Relaxed crystal structures

CaLaAlGeO6 (R3), relaxed in r2SCAN:
{"group": "R3", "cell": {"a": 5.337, "c": 12.996}, "sites": [["Ca", "3a", 0, 0, 0.25], ["La", "3a", 0, 0, 0.75], ["Al", "3a", 0, 0, -0.0002], ["Ge", "3a", 0, 0, 0.5001], ["O", "9b", 0.5469, 0.9986, 0.2497], ["O", "9b", 0.462, 0.0013, 0.7501]]}

SrNdAlGeO6 (R3), relaxed in r2SCAN:
{"group": "R3", "cell": {"a": 5.359, "c": 13.047}, "sites": [["Sr", "3a", 0, 0, 0.25], ["Nd", "3a", 0, 0, 0.7502], ["Al", "3a", 0, 0, -0.0002], ["Ge", "3a", 0, 0, 0.5002], ["O", "9b", 0.527, 0.9988, 0.2497], ["O", "9b", 0.4597, 0.0015, 0.7502]]}

SrNdAlGeO6 (I-4), relaxed in r2SCAN:
{"group": "I-4", "cell": {"a": 5.326, "c": 7.621}, "sites": [["Al", "2a", 0, 0, 0], ["Ge", "2b", 0, 0, 0.5], ["Sr", "2c", 0, 0.5, 0.25], ["Nd", "2d", 0, 0.5, 0.75], ["O", "4e", 0, 0, 0.2511], ["O", "8g", 0.2809, 0.2208, 0.0066]]}

SrLaAlGeO6 (P4/nmm), relaxed in r2SCAN:
{"group": "P4/nmm", "origin": 2, "cell": {"a": 5.374, "c": 7.609}, "sites": [["La", "2a", 0.75, 0.25, 0], ["Sr", "2b", 0.75, 0.25, 0.5], ["Al", "2c", 0.25, 0.25, 0.2548], ["Ge", "2c", 0.25, 0.25, 0.7457], ["O", "2c", 0.25, 0.25, 0.9995], ["O", "2c", 0.25, 0.25, 0.5013], ["O", "8j", 0.5009, 0.5009, 0.2419]]}

SrNdAlGeO6 (P4/n), relaxed in r2SCAN:
{"group": "P4/n", "origin": 2, "cell": {"a": 5.337, "c": 7.598}, "sites": [["Nd", "2a", 0.25, 0.75, 0], ["Sr", "2b", 0.25, 0.75, 0.5], ["Al", "2c", 0.25, 0.25, 0.2528], ["Ge", "2c", 0.25, 0.25, 0.7475], ["O", "2c", 0.25, 0.25, 0.9995], ["O", "2c", 0.25, 0.25, 0.5015], ["O", "8g", 0.5229, 0.4788, 0.2389]]}

SrNdAlGeO6 (P21/m), relaxed in r2SCAN:
{"group": "P2_1/m", "cell": {"a": 5.363, "b": 5.343, "c": 7.554, "beta": 90.01}, "sites": [["Sr", "2e", 0.246, 0.25, 0.5], ["Nd", "2e", 0.2455, 0.25, 0], ["Al", "2e", 0.75, 0.25, 0.7472], ["Ge", "2e", 0.75, 0.25, 0.2524], ["O", "2e", 0.7226, 0.25, 0.4986], ["O", "2e", 0.7838, 0.25, 0.0003], ["O", "4f", 0.0011, 0.5007, 0.7463], ["O", "4f", 0.4992, 0.5009, 0.7767]]}

SrNdAlGeO6 (P42/m), relaxed in r2SCAN:
{"group": "P4_2/m", "cell": {"a": 5.344, "c": 7.567}, "sites": [["Nd", "2e", 0, 0, 0.25], ["Sr", "2f", 0.5, 0.5, 0.25], ["Al", "2c", 0, 0.5, 0], ["Ge", "2d", 0, 0.5, 0.5], ["O", "4i", 0, 0.5, 0.2509], ["O", "4j", 0.2247, 0.2237, 0], ["O", "4j", 0.2624, 0.7397, 0]]}

SrNdAlGeO6 (C2/c), relaxed in r2SCAN:
{"group": "C2/c", "cell": {"a": 7.555, "b": 7.618, "c": 7.522, "beta": 90.01}, "sites": [["Sr", "4e", 0, 0.5028, 0.25], ["Nd", "4e", 0, 0.0045, 0.25], ["Al", "4c", 0.25, 0.25, 0], ["Ge", "4d", 0.25, 0.25, 0.5], ["O", "8f", 0.0008, 0.2402, 0.5257], ["O", "8f", 0.2234, 0.2464, 0.2508], ["O", "8f", 0.2451, 0.001, 0.5002]]}
